Relaxed surfaces of CuInMg2Se4 (I-42m)

Miller indices refer to the conventional cell with roughly a = 5.9 Å, c = 11.8 Å. A slab's termination, or an adsorbate's site, needn't be the most stable one. Unless it was free, the lattice is the bulk crystal's, which may come from another functional.

A (102) slab with H added as an adsorbate (Cu4HIn4Mg8Se16, net moment 1 μB), relaxed in RPBE with the first 16 atoms held:
33
Lattice="6.0241 0 0 0 16.9806 0 0 0 20.8491" pbc="T T F"
Se 1.551 8.544 5.832
Se 1.537 12.67 5.792
Se 1.428 16.925 5.756
Se 1.582 4.262 5.857
Cu 2.582 10.653 6.526
Mg 2.703 14.767 6.492
In 2.701 2.002 6.552
Mg 2.765 6.467 6.604
Mg 0.136 12.669 7.922
Cu 0.289 16.908 7.936
Mg 0.088 4.253 8.001
In 0.182 8.658 8.049
Se 4.466 10.651 8.097
Se 4.725 14.933 8.079
Se 4.724 2.01 8.212
Se 4.664 6.379 8.294
Se 1.676 0.041 10.054
Se 1.613 4.294 10.129
Se 1.712 8.38 10.247
Se 1.504 12.703 10.232
In 3.178 14.799 10.295
Mg 3.177 2.241 10.393
Cu 3.172 6.248 10.357
Mg 3.132 10.616 10.417
Mg 5.81 0.002 11.786
Cu 5.653 12.695 11.804
Mg 5.707 8.352 11.851
In 0.117 4.292 12.433
Se 4.725 10.622 12.422
Se 4.66 14.792 12.45
Se 4.594 2.089 12.519
Se 4.401 6.283 12.456
H 1.247 4.275 13.757

A (102) slab with H added as an adsorbate (Cu4HIn4Mg8Se16, net moment 1 μB), relaxed in RPBE with the first 16 atoms held:
33
Lattice="6.0241 0 0 0 16.9806 0 0 0 20.8491" pbc="T T F"
Se 1.551 8.544 5.832
Se 1.537 12.67 5.792
Se 1.428 16.925 5.756
Se 1.582 4.262 5.857
Cu 2.582 10.653 6.526
Mg 2.703 14.767 6.492
In 2.701 2.002 6.552
Mg 2.765 6.467 6.604
Mg 0.136 12.669 7.922
Cu 0.289 16.908 7.936
Mg 0.088 4.253 8.001
In 0.182 8.658 8.049
Se 4.466 10.651 8.097
Se 4.725 14.933 8.079
Se 4.724 2.01 8.212
Se 4.664 6.379 8.294
Se 1.639 0.007 10.076
Se 1.659 4.246 10.142
Cu 2.989 6.295 10.161
Se 1.463 12.696 10.231
Se 1.721 8.447 10.264
In 3.166 14.745 10.292
Mg 3.188 2.148 10.377
Mg 3.166 10.712 10.424
Mg 5.76 8.732 11.845
Cu 5.633 12.66 11.812
Mg 5.762 16.829 11.796
Se 4.65 6.345 12.082
Se 4.547 14.726 12.501
Se 4.526 1.942 12.585
In 0.318 3.993 12.59
Se 4.501 10.709 12.614
H 3.905 6.489 13.358
